Relaxed structures: P3121 BeF2(10-10) on I4/mmm Ba4As2O(101)

4 cells of BeF2(10-10) on 2 of Ba4As2O(101), with [0001] along [010]; the film is strained by +0.8% and −2.5% in the plane and +0.5% along its normal. The learned potential PET-MAD placed the film on the substrate, for up to three pairs of terminations. DFT then relaxed up to 6 Å on each side of the interface, with the rest of the substrate held and the rest of the film rigid, and the same atoms of each slab alone.

The interface (20 As, 40 Ba, 60 Be, 120 F and 10 O atoms), relaxed in r2SCAN+rVV10:
250
Lattice="5.1361 0 0 0 17.9909 0 0 0 57.6" pbc="T T F"
Ba 2.559 1.163 6.727
Ba 5.127 10.158 6.727
Ba 5.133 6.144 7.514
Ba 2.565 15.14 7.514
As 2.563 4.04 7.642
As 5.132 13.035 7.642
As 2.559 8.78 8.378
As 5.127 17.775 8.378
Ba 5.13 2.876 9.621
Ba 2.562 11.871 9.621
O 5.132 5.985 10.081
O 2.564 14.981 10.081
Ba 2.564 5.905 10.276
Ba 5.132 14.901 10.276
Ba 5.129 8.682 11.023
Ba 2.561 17.678 11.023
As 2.568 2.888 12.051
As 0 11.883 12.051
Ba 0 5.132 12.72
Ba 2.568 14.127 12.72
As 2.568 7.376 13.388
As 0 16.371 13.388
Ba 0 1.505 14.319
Ba 2.568 10.5 14.319
O 0 4.399 15.181
Ba 2.568 4.399 15.181
Ba 0 13.394 15.181
O 2.568 13.394 15.181
Ba 0 7.293 16.043
Ba 2.568 16.288 16.043
As 2.568 1.422 16.974
As 0 10.417 16.974
Ba 0 3.666 17.642
Ba 2.568 12.661 17.642
As 2.568 5.909 18.311
As 0 14.905 18.311
Ba 0 0.038 19.241
Ba 2.568 9.034 19.241
O 0 2.933 20.103
Ba 2.568 2.933 20.103
Ba 0 11.928 20.103
O 2.568 11.928 20.103
Ba 0 5.827 20.965
Ba 2.568 14.822 20.965
As 0 8.951 21.896
As 2.568 17.946 21.896
Ba 0 2.199 22.564
Ba 2.568 11.195 22.564
As 2.568 4.443 23.233
As 0 13.439 23.233
Ba 2.568 7.568 24.164
Ba 0 16.563 24.164
O 5.091 1.179 25.03
Ba 2.523 1.428 24.976
Ba 0.166 10.444 24.979
O 2.745 10.175 25.051
Ba 0.101 4.494 25.863
Ba 2.646 13.486 25.873
As 2.459 16.551 26.979
As 0.408 7.546 27.051
Ba 2.98 9.97 27.54
Ba 4.966 0.989 27.551
As 2.526 3.137 27.796
As 0.257 12.11 27.816
Ba 5.08 15.208 28.95
Ba 2.977 6.186 28.955
Ba 2.23 0.37 29.895
Ba 0.748 9.317 29.994
O 4.786 17.686 30.225
O 3.536 8.529 30.403
F 1.719 15.662 30.959
F 1.366 6.655 31.228
F 1.408 11.371 31.409
F 1.49 2.163 31.592
F 3.84 14.602 31.712
Be 4.566 17.913 31.702
F 3.633 5.819 31.9
Be 3.7 8.89 31.858
F 3.822 1.361 32.03
F 3.617 10.44 32.116
Be 2.633 15.659 32.126
Be 2.313 6.729 32.367
F 3.363 16.974 32.375
Be 4.079 4.563 32.547
Be 2.355 11.226 32.526
Be 4.145 13.384 32.494
Be 2.578 2.117 32.589
F 0.121 8.754 32.745
F 2.801 8.102 32.847
F 0.577 17.786 32.803
F 0.348 4.298 32.917
F 3.069 3.588 32.952
F 3.013 12.606 33
F 0.385 13.223 32.989
F 2.025 15.099 33.478
F 1.927 6.039 33.72
F 1.722 10.554 33.761
F 2.079 1.509 33.925
Be 0.641 9.472 34.035
Be 0.892 0.535 34.12
Be 0.961 14.173 34.105
Be 0.859 5.067 34.184
F 4.782 1.315 34.626
F 4.701 5.814 34.635
F 4.817 14.934 34.577
F 4.58 10.241 34.659
F 1.281 8.584 35.188
F 1.451 13.262 35.23
F 1.361 17.545 35.239
F 1.381 4.123 35.257
F 3.741 3.335 35.769
F 3.666 7.835 35.763
F 3.741 12.333 35.8
F 3.735 16.861 35.766
Be 4.231 1.876 35.947
Be 4.255 15.437 35.944
Be 4.196 6.418 35.988
Be 4.18 10.86 35.995
Be 2.431 8.66 36.244
Be 2.534 4.14 36.304
Be 2.553 13.174 36.315
Be 2.502 17.649 36.282
F 3.017 1.092 36.507
F 3.019 5.582 36.529
F 2.95 10.089 36.532
F 3.076 14.608 36.5
F 0.254 1.836 36.97
F 0.254 6.334 36.97
F 0.254 10.832 36.97
F 0.254 15.329 36.97
F 1.972 3.597 37.619
F 1.972 8.095 37.619
F 1.972 12.592 37.619
F 1.972 17.09 37.619
Be 0.802 2.713 38.115
Be 0.802 7.211 38.115
Be 0.802 11.708 38.115
Be 0.802 16.206 38.115
F 4.776 3.609 38.612
F 4.776 8.107 38.612
F 4.776 12.605 38.612
F 4.776 17.102 38.612
F 1.344 1.839 39.264
F 1.344 6.336 39.264
F 1.344 10.834 39.264
F 1.344 15.332 39.264
F 3.7 1.067 39.756
F 3.7 5.564 39.756
F 3.7 10.062 39.756
F 3.7 14.56 39.756
Be 4.232 4.136 39.955
Be 4.232 8.634 39.955
Be 4.232 13.132 39.955
Be 4.232 17.629 39.955
Be 2.502 1.887 40.293
Be 2.502 6.384 40.293
Be 2.502 10.882 40.293
Be 2.502 15.38 40.293
F 3.03 3.318 40.487
F 3.03 7.816 40.487
F 3.03 12.314 40.487
F 3.03 16.811 40.487
F 0.254 4.085 40.986
F 0.254 8.583 40.986
F 0.254 13.08 40.986
F 0.254 17.578 40.986
F 1.972 1.348 41.635
F 1.972 5.846 41.635
F 1.972 10.344 41.635
F 1.972 14.841 41.635
Be 0.802 0.464 42.131
Be 0.802 4.962 42.131
Be 0.802 9.46 42.131
Be 0.802 13.957 42.131
F 4.776 1.36 42.628
F 4.776 5.858 42.628
F 4.776 10.356 42.628
F 4.776 14.854 42.628
F 1.344 4.087 43.28
F 1.344 8.585 43.28
F 1.344 13.083 43.28
F 1.344 17.581 43.28
F 3.7 3.315 43.772
F 3.7 7.813 43.772
F 3.7 12.311 43.772
F 3.7 16.809 43.772
Be 4.232 1.887 43.971
Be 4.232 6.385 43.971
Be 4.232 10.883 43.971
Be 4.232 15.38 43.971
Be 2.502 4.135 44.308
Be 2.502 8.633 44.308
Be 2.502 13.131 44.308
Be 2.502 17.629 44.308
F 3.03 1.069 44.503
F 3.03 5.567 44.503
F 3.03 10.065 44.503
F 3.03 14.563 44.503
F 0.254 1.836 45.002
F 0.254 6.334 45.002
F 0.254 10.832 45.002
F 0.254 15.329 45.002
F 1.971 3.593 45.651
F 1.971 8.091 45.651
F 1.971 12.588 45.651
F 1.971 17.086 45.651
Be 0.819 2.69 46.154
Be 0.819 7.188 46.154
Be 0.819 11.686 46.154
Be 0.819 16.183 46.154
F 4.806 3.572 46.707
F 4.806 8.07 46.707
F 4.806 12.567 46.707
F 4.806 17.065 46.707
F 1.379 1.778 47.271
F 1.379 6.276 47.271
F 1.379 10.774 47.271
F 1.379 15.271 47.271
F 3.741 1.055 47.827
F 3.741 5.553 47.827
F 3.741 10.051 47.827
F 3.741 14.549 47.827
Be 4.22 4.104 48.026
Be 4.22 8.601 48.026
Be 4.22 13.099 48.026
Be 4.22 17.597 48.026
Be 2.518 1.856 48.325
Be 2.518 6.353 48.325
Be 2.518 10.851 48.325
Be 2.518 15.349 48.325
F 3 3.299 48.504
F 3 7.797 48.504
F 3 12.295 48.504
F 3 16.793 48.504
F 0.206 4.092 49.105
F 0.206 8.59 49.105
F 0.206 13.087 49.105
F 0.206 17.585 49.105
F 1.937 1.315 49.653
F 1.937 5.812 49.653
F 1.937 10.31 49.653
F 1.937 14.808 49.653
Be 0.588 0.748 50.029
Be 0.588 5.245 50.029
Be 0.588 9.743 50.029
Be 0.588 14.241 50.029
F 4.816 1.333 50.922
F 4.816 5.83 50.922
F 4.816 10.328 50.922
F 4.816 14.826 50.922

The strained slab of P3121 BeF2(10-10) alone (60 Be and 120 F atoms), relaxed in r2SCAN+rVV10:
180
Lattice="5.1361 0 0 0 17.9909 0 0 0 33.6" pbc="T T F"
F 1.742 0.608 6.848
F 1.032 5.7 7.066
F 1.17 10.839 7.195
F 1.002 15.826 7.23
F 4.216 0.097 7.256
F 3.509 9.605 7.347
F 2.896 13.782 7.257
F 3.47 4.846 7.435
Be 2.888 0.869 7.681
F 3.475 2.379 7.735
Be 2.252 5.79 7.826
Be 4.912 16.818 7.765
Be 4.164 3.651 7.94
F 2.956 7.223 7.851
Be 2.274 15.184 7.856
Be 3.894 8.334 7.998
Be 2.316 10.489 7.979
F 3.612 15.921 7.966
Be 3.785 12.92 8.094
F 3.138 11.707 8.609
F 0.011 13.188 8.653
F 0.166 3.731 8.905
F 5.05 8.228 8.938
F 2.369 0.699 9.24
F 0.316 17.146 9.153
F 2.002 9.627 9.27
F 1.903 14.697 9.315
F 2.008 5.457 9.363
Be 1.07 0.225 9.939
Be 0.769 13.847 9.908
Be 0.833 4.682 9.964
Be 0.75 9.085 9.966
F 0.006 1.296 10.409
F 4.861 5.632 10.477
F 4.922 10.187 10.466
F 4.771 14.66 10.519
F 1.424 12.929 11
F 1.422 3.844 11.126
F 1.324 8.279 11.155
F 1.475 17.431 11.209
F 3.825 3.161 11.557
F 3.758 7.614 11.575
F 3.772 12.143 11.605
Be 4.427 1.734 11.712
F 3.834 16.663 11.674
Be 4.32 6.187 11.807
Be 4.323 10.71 11.796
Be 4.292 15.229 11.86
Be 2.603 3.932 12.131
Be 2.551 8.423 12.115
Be 2.551 12.972 12.113
F 3.196 0.935 12.245
F 3.09 9.869 12.235
Be 2.64 17.498 12.177
F 3.11 5.378 12.329
F 3.068 14.402 12.346
F 0.344 1.673 12.841
F 0.344 6.17 12.841
F 0.344 10.668 12.841
F 0.344 15.166 12.841
F 2.062 3.434 13.491
F 2.062 7.931 13.491
F 2.062 12.429 13.491
F 2.062 16.927 13.491
Be 0.892 2.55 13.987
Be 0.892 7.047 13.987
Be 0.892 11.545 13.987
Be 0.892 16.043 13.987
F 4.867 3.446 14.484
F 4.867 7.944 14.484
F 4.867 12.441 14.484
F 4.867 16.939 14.484
F 1.434 1.675 15.136
F 1.434 6.173 15.136
F 1.434 10.671 15.136
F 1.434 15.168 15.136
F 3.79 0.903 15.627
F 3.79 5.401 15.627
F 3.79 9.899 15.627
F 3.79 14.396 15.627
Be 4.322 3.973 15.827
Be 4.322 8.47 15.827
Be 4.322 12.968 15.827
Be 4.322 17.466 15.827
Be 2.592 1.723 16.164
Be 2.592 6.221 16.164
Be 2.592 10.719 16.164
Be 2.592 15.216 16.164
F 3.12 3.155 16.359
F 3.12 7.653 16.359
F 3.12 12.15 16.359
F 3.12 16.648 16.359
F 0.344 3.921 16.857
F 0.344 8.419 16.857
F 0.344 12.917 16.857
F 0.344 17.415 16.857
F 2.062 1.185 17.506
F 2.062 5.683 17.506
F 2.062 10.18 17.506
F 2.062 14.678 17.506
Be 0.892 0.301 18.003
Be 0.892 4.799 18.003
Be 0.892 9.296 18.003
Be 0.892 13.794 18.003
F 4.867 1.197 18.5
F 4.867 5.695 18.5
F 4.867 10.193 18.5
F 4.867 14.69 18.5
F 1.434 3.924 19.152
F 1.434 8.422 19.152
F 1.434 12.919 19.152
F 1.434 17.417 19.152
F 3.79 3.152 19.643
F 3.79 7.65 19.643
F 3.79 12.148 19.643
F 3.79 16.645 19.643
Be 4.322 1.724 19.843
Be 4.322 6.221 19.843
Be 4.322 10.719 19.843
Be 4.322 15.217 19.843
Be 2.592 3.972 20.18
Be 2.592 8.47 20.18
Be 2.592 12.967 20.18
Be 2.592 17.465 20.18
F 3.12 0.906 20.375
F 3.12 5.404 20.375
F 3.12 9.902 20.375
F 3.12 14.399 20.375
F 0.344 1.673 20.873
F 0.344 6.17 20.873
F 0.344 10.668 20.873
F 0.344 15.166 20.873
F 2.062 3.43 21.523
F 2.062 7.927 21.523
F 2.062 12.425 21.523
F 2.062 16.923 21.523
Be 0.909 2.527 22.026
Be 0.909 7.025 22.026
Be 0.909 11.522 22.026
Be 0.909 16.02 22.026
F 4.896 3.409 22.578
F 4.896 7.906 22.578
F 4.896 12.404 22.578
F 4.896 16.902 22.578
F 1.469 1.615 23.142
F 1.469 6.112 23.142
F 1.469 10.61 23.142
F 1.469 15.108 23.142
F 3.832 0.892 23.699
F 3.832 5.39 23.699
F 3.832 9.887 23.699
F 3.832 14.385 23.699
Be 4.31 3.94 23.898
Be 4.31 8.438 23.898
Be 4.31 12.936 23.898
Be 4.31 17.433 23.898
Be 2.609 1.692 24.197
Be 2.609 6.19 24.197
Be 2.609 10.688 24.197
Be 2.609 15.185 24.197
F 3.09 3.136 24.376
F 3.09 7.634 24.376
F 3.09 12.131 24.376
F 3.09 16.629 24.376
F 0.296 3.928 24.977
F 0.296 8.426 24.977
F 0.296 12.924 24.977
F 0.296 17.422 24.977
F 2.027 1.151 25.524
F 2.027 5.649 25.524
F 2.027 10.147 25.524
F 2.027 14.644 25.524
Be 0.678 0.584 25.9
Be 0.678 5.082 25.9
Be 0.678 9.58 25.9
Be 0.678 14.077 25.9
F 4.906 1.169 26.793
F 4.906 5.667 26.793
F 4.906 10.165 26.793
F 4.906 14.662 26.793

The interface (20 As, 40 Ba, 60 Be, 120 F and 10 O atoms), relaxed in r2SCAN+rVV10:
250
Lattice="5.1361 0 0 0 17.9909 0 0 0 57.6" pbc="T T F"
Ba 2.559 1.163 7.013
Ba 5.127 10.158 7.013
Ba 5.133 6.144 7.8
Ba 2.565 15.14 7.8
As 2.563 4.04 7.928
As 5.132 13.035 7.928
As 2.559 8.78 8.664
As 5.127 17.775 8.664
Ba 5.13 2.876 9.907
Ba 2.562 11.871 9.907
O 5.132 5.985 10.367
O 2.564 14.981 10.367
Ba 2.564 5.905 10.562
Ba 5.132 14.901 10.562
Ba 5.129 8.682 11.309
Ba 2.561 17.678 11.309
As 2.568 2.888 12.337
As 0 11.883 12.337
Ba 0 5.132 13.006
Ba 2.568 14.127 13.006
As 2.568 7.376 13.674
As 0 16.371 13.674
Ba 0 1.505 14.605
Ba 2.568 10.5 14.605
O 0 4.399 15.467
Ba 2.568 4.399 15.467
Ba 0 13.394 15.467
O 2.568 13.394 15.467
Ba 0 7.293 16.329
Ba 2.568 16.288 16.329
As 2.568 1.422 17.26
As 0 10.417 17.26
Ba 0 3.666 17.928
Ba 2.568 12.661 17.928
As 2.568 5.909 18.596
As 0 14.905 18.596
Ba 0 0.038 19.527
Ba 2.568 9.034 19.527
O 0 2.933 20.389
Ba 2.568 2.933 20.389
Ba 0 11.928 20.389
O 2.568 11.928 20.389
Ba 0 5.827 21.251
Ba 2.568 14.822 21.251
As 0 8.951 22.182
As 2.568 17.946 22.182
Ba 0 2.199 22.85
Ba 2.568 11.195 22.85
As 2.568 4.443 23.519
As 0 13.439 23.519
Ba 2.568 7.568 24.45
Ba 0 16.563 24.45
O 0.012 1.211 25.259
Ba 2.58 1.359 25.283
Ba 0.002 10.476 25.455
O 2.572 10.853 25.526
Ba 0.005 4.385 26.06
Ba 2.605 13.432 26.063
As 5.116 7.572 26.979
As 2.601 16.545 27.221
Ba 0.031 1.003 27.845
As 2.622 3.083 28.058
Ba 2.539 10.266 28.188
Ba 2.538 6.336 28.719
As 5.107 12.156 28.764
Ba 0.108 15.3 29.098
O 2.533 8.434 29.913
Ba 2.593 0.461 30.296
Ba 5.105 9.011 30.318
O 5.06 17.84 30.268
Be 0.371 12.112 31.215
F 1.328 16.083 31.396
F 1.28 10.947 31.467
F 1.413 2.41 31.59
Be 0.185 17.092 31.566
F 4.111 11.687 31.972
F 4.092 6.891 32.149
F 4.007 16.333 32.115
F 4.018 2.628 32.207
Be 0.31 3.086 32.159
F 1.454 6.503 32.151
F 0.879 13.303 32.212
F 0.64 0.011 32.849
Be 2.804 6.517 32.936
Be 0.264 7.113 32.959
F 0.642 8.615 33.034
F 0.626 4.219 33.1
F 3.065 9.73 33.214
F 3.082 14.235 33.158
F 3.014 0.617 33.326
Be 3.58 11.22 33.321
Be 3.507 15.678 33.414
F 2.968 5.088 33.477
Be 1.799 13.396 33.462
Be 3.537 2.018 33.579
Be 1.956 8.95 33.891
F 2.385 12.016 33.881
Be 1.755 17.796 33.868
F 2.262 16.384 34.036
Be 1.857 4.214 34.087
F 2.576 7.509 34.102
F 2.412 2.81 34.259
F 4.811 2.123 34.449
F 0.013 6.56 34.359
F 4.74 11.198 34.4
F 4.626 15.83 34.496
F 1.121 13.973 34.775
F 1.329 0.374 35.238
F 1.393 9.516 35.183
F 1.354 4.752 35.418
Be 0.113 14.877 35.537
Be 0.147 10.387 35.587
Be 0.177 1.289 35.663
Be 0.215 5.771 35.677
F 4.087 0.487 36.113
F 4.085 5.012 36.1
F 4.139 9.457 36.102
F 4.111 13.983 36.114
F 0.688 2.235 36.756
F 0.688 6.733 36.756
F 0.688 11.23 36.756
F 0.688 15.728 36.756
F 3.043 3.007 37.247
F 3.043 7.505 37.247
F 3.043 12.002 37.247
F 3.043 16.5 37.247
Be 3.576 4.435 37.446
Be 3.576 8.933 37.446
Be 3.576 13.431 37.446
Be 3.576 17.928 37.446
Be 1.845 2.187 37.784
Be 1.845 6.685 37.784
Be 1.845 11.182 37.784
Be 1.845 15.68 37.784
F 2.373 0.755 37.978
F 2.373 5.253 37.978
F 2.373 9.751 37.978
F 2.373 14.248 37.978
F 4.734 4.486 38.477
F 4.734 8.984 38.477
F 4.734 13.482 38.477
F 4.734 17.979 38.477
F 1.316 2.725 39.126
F 1.316 7.223 39.126
F 1.316 11.721 39.126
F 1.316 16.219 39.126
Be 0.145 3.609 39.622
Be 0.145 8.107 39.622
Be 0.145 12.605 39.622
Be 0.145 17.102 39.622
F 4.12 2.713 40.12
F 4.12 7.211 40.12
F 4.12 11.709 40.12
F 4.12 16.206 40.12
F 0.688 4.484 40.772
F 0.688 8.982 40.772
F 0.688 13.479 40.772
F 0.688 17.977 40.772
F 3.043 0.758 41.263
F 3.043 5.256 41.263
F 3.043 9.753 41.263
F 3.043 14.251 41.263
Be 3.576 2.186 41.462
Be 3.576 6.684 41.462
Be 3.576 11.182 41.462
Be 3.576 15.679 41.462
Be 1.845 4.436 41.8
Be 1.845 8.934 41.8
Be 1.845 13.431 41.8
Be 1.845 17.929 41.8
F 2.373 3.004 41.994
F 2.373 7.502 41.994
F 2.373 12 41.994
F 2.373 16.497 41.994
F 4.734 2.237 42.493
F 4.734 6.735 42.493
F 4.734 11.233 42.493
F 4.734 15.731 42.493
F 1.316 0.476 43.142
F 1.316 4.974 43.142
F 1.316 9.472 43.142
F 1.316 13.97 43.142
Be 0.145 1.361 43.638
Be 0.145 5.858 43.638
Be 0.145 10.356 43.638
Be 0.145 14.854 43.638
F 4.12 0.464 44.135
F 4.12 4.962 44.135
F 4.12 9.46 44.135
F 4.12 13.957 44.135
F 0.688 2.235 44.788
F 0.688 6.733 44.788
F 0.688 11.23 44.788
F 0.688 15.728 44.788
F 3.043 3.007 45.279
F 3.043 7.505 45.279
F 3.043 12.002 45.279
F 3.043 16.5 45.279
Be 3.589 4.436 45.483
Be 3.589 8.933 45.483
Be 3.589 13.431 45.483
Be 3.589 17.929 45.483
Be 1.843 2.182 45.816
Be 1.843 6.68 45.816
Be 1.843 11.178 45.816
Be 1.843 15.676 45.816
F 2.388 0.756 46.023
F 2.388 5.253 46.023
F 2.388 9.751 46.023
F 2.388 14.249 46.023
F 4.758 0.013 46.502
F 4.758 4.511 46.502
F 4.758 9.009 46.502
F 4.758 13.506 46.502
F 1.267 2.689 47.156
F 1.267 7.187 47.156
F 1.267 11.684 47.156
F 1.267 16.182 47.156
Be 0.136 3.623 47.661
Be 0.136 8.12 47.661
Be 0.136 12.618 47.661
Be 0.136 17.116 47.661
F 4.055 2.895 48.222
F 4.055 7.393 48.222
F 4.055 11.89 48.222
F 4.055 16.388 48.222
F 0.817 4.494 48.767
F 0.817 8.992 48.767
F 0.817 13.49 48.767
F 0.817 17.988 48.767
F 3.066 0.973 49.397
F 3.066 5.471 49.397
F 3.066 9.969 49.397
F 3.066 14.466 49.397
Be 2.065 4.409 49.565
Be 2.065 8.907 49.565
Be 2.065 13.405 49.565
Be 2.065 17.902 49.565
Be 3.817 2.33 49.696
Be 3.817 6.828 49.696
Be 3.817 11.326 49.696
Be 3.817 15.823 49.696
F 2.595 3.219 50.255
F 2.595 7.716 50.255
F 2.595 12.214 50.255
F 2.595 16.712 50.255
F 5.035 2.267 50.458
F 5.035 6.765 50.458
F 5.035 11.262 50.458
F 5.035 15.76 50.458

The strained slab of P3121 BeF2(10-10) alone (60 Be and 120 F atoms), relaxed in r2SCAN+rVV10:
180
Lattice="5.1361 0 0 0 17.9909 0 0 0 33.6" pbc="T T F"
F 1.109 3.062 7.112
F 1.172 12.003 7.189
F 1.354 16.068 7.638
F 1.355 7.042 7.669
Be 0.241 3.551 8.088
Be 0.266 12.53 8.112
Be 0.376 7.844 8.273
Be 0.374 16.852 8.264
F 4.068 2.909 8.505
F 4.086 7.424 8.53
F 4.079 11.905 8.505
F 4.09 16.419 8.528
F 0.734 0.108 9.065
F 0.647 4.609 9.111
F 0.737 9.099 9.06
F 0.646 13.621 9.109
F 3.067 0.9 9.686
F 3.029 5.392 9.665
F 3.07 9.896 9.683
F 3.031 14.39 9.665
Be 3.527 2.356 9.838
Be 3.506 6.836 9.837
Be 3.525 11.354 9.834
Be 3.51 15.834 9.836
Be 1.803 4.592 10.143
Be 1.804 13.593 10.141
Be 1.843 0.102 10.161
Be 1.845 9.098 10.158
F 2.289 3.139 10.333
F 2.283 12.137 10.322
F 2.318 7.651 10.398
F 2.316 16.645 10.391
F 4.666 2.438 10.896
F 4.679 6.9 10.875
F 4.658 11.439 10.899
F 4.679 15.898 10.877
F 1.243 0.646 11.467
F 1.256 5.126 11.483
F 1.24 9.648 11.461
F 1.257 14.123 11.483
Be 0.089 1.524 12.011
Be 0.099 6.008 12.011
Be 0.086 10.523 12.009
Be 0.099 15.004 12.011
F 4.073 0.62 12.52
F 4.076 5.114 12.522
F 4.073 9.615 12.52
F 4.076 14.109 12.521
F 0.661 2.364 13.171
F 0.661 6.862 13.171
F 0.661 11.36 13.171
F 0.661 15.857 13.171
F 3.017 3.136 13.662
F 3.017 7.634 13.662
F 3.017 12.131 13.662
F 3.017 16.629 13.662
Be 3.549 0.067 13.862
Be 3.549 4.564 13.862
Be 3.549 9.062 13.862
Be 3.549 13.56 13.862
Be 1.819 2.316 14.199
Be 1.819 6.814 14.199
Be 1.819 11.312 14.199
Be 1.819 15.809 14.199
F 2.347 0.884 14.394
F 2.347 5.382 14.394
F 2.347 9.88 14.394
F 2.347 14.378 14.394
F 4.707 0.118 14.892
F 4.707 4.615 14.892
F 4.707 9.113 14.892
F 4.707 13.611 14.892
F 1.289 2.854 15.542
F 1.289 7.352 15.542
F 1.289 11.85 15.542
F 1.289 16.348 15.542
Be 0.119 3.738 16.038
Be 0.119 8.236 16.038
Be 0.119 12.734 16.038
Be 0.119 17.232 16.038
F 4.094 2.842 16.535
F 4.094 7.34 16.535
F 4.094 11.838 16.535
F 4.094 16.335 16.535
F 0.661 0.115 17.187
F 0.661 4.613 17.187
F 0.661 9.111 17.187
F 0.661 13.608 17.187
F 3.017 0.887 17.678
F 3.017 5.385 17.678
F 3.017 9.883 17.678
F 3.017 14.38 17.678
Be 3.549 2.315 17.878
Be 3.549 6.813 17.878
Be 3.549 11.311 17.878
Be 3.549 15.809 17.878
Be 1.819 0.067 18.215
Be 1.819 4.565 18.215
Be 1.819 9.063 18.215
Be 1.819 13.56 18.215
F 2.347 3.133 18.41
F 2.347 7.631 18.41
F 2.347 12.129 18.41
F 2.347 16.626 18.41
F 4.707 2.367 18.908
F 4.707 6.864 18.908
F 4.707 11.362 18.908
F 4.707 15.86 18.908
F 1.289 0.606 19.558
F 1.289 5.103 19.558
F 1.289 9.601 19.558
F 1.289 14.099 19.558
Be 0.119 1.49 20.053
Be 0.119 5.987 20.053
Be 0.119 10.485 20.053
Be 0.119 14.983 20.053
F 4.094 0.593 20.551
F 4.094 5.091 20.551
F 4.094 9.589 20.551
F 4.094 14.086 20.551
F 0.661 2.364 21.203
F 0.661 6.862 21.203
F 0.661 11.36 21.203
F 0.661 15.857 21.203
F 3.017 3.136 21.694
F 3.017 7.634 21.694
F 3.017 12.131 21.694
F 3.017 16.629 21.694
Be 3.562 0.067 21.898
Be 3.562 4.565 21.898
Be 3.562 9.062 21.898
Be 3.562 13.56 21.898
Be 1.817 2.312 22.232
Be 1.817 6.809 22.232
Be 1.817 11.307 22.232
Be 1.817 15.805 22.232
F 2.361 0.885 22.439
F 2.361 5.383 22.439
F 2.361 9.88 22.439
F 2.361 14.378 22.439
F 4.731 0.142 22.917
F 4.731 4.64 22.917
F 4.731 9.138 22.917
F 4.731 13.636 22.917
F 1.24 2.818 23.571
F 1.24 7.316 23.571
F 1.24 11.813 23.571
F 1.24 16.311 23.571
Be 0.11 3.752 24.076
Be 0.11 8.249 24.076
Be 0.11 12.747 24.076
Be 0.11 17.245 24.076
F 4.029 3.024 24.638
F 4.029 7.522 24.638
F 4.029 12.019 24.638
F 4.029 16.517 24.638
F 0.79 0.126 25.182
F 0.79 4.623 25.182
F 0.79 9.121 25.182
F 0.79 13.619 25.182
F 3.039 1.102 25.812
F 3.039 5.6 25.812
F 3.039 10.098 25.812
F 3.039 14.595 25.812
Be 2.038 0.041 25.981
Be 2.038 4.538 25.981
Be 2.038 9.036 25.981
Be 2.038 13.534 25.981
Be 3.79 2.459 26.112
Be 3.79 6.957 26.112
Be 3.79 11.455 26.112
Be 3.79 15.952 26.112
F 2.569 3.348 26.67
F 2.569 7.846 26.67
F 2.569 12.343 26.67
F 2.569 16.841 26.67
F 5.009 2.396 26.873
F 5.009 6.894 26.873
F 5.009 11.391 26.873
F 5.009 15.889 26.873
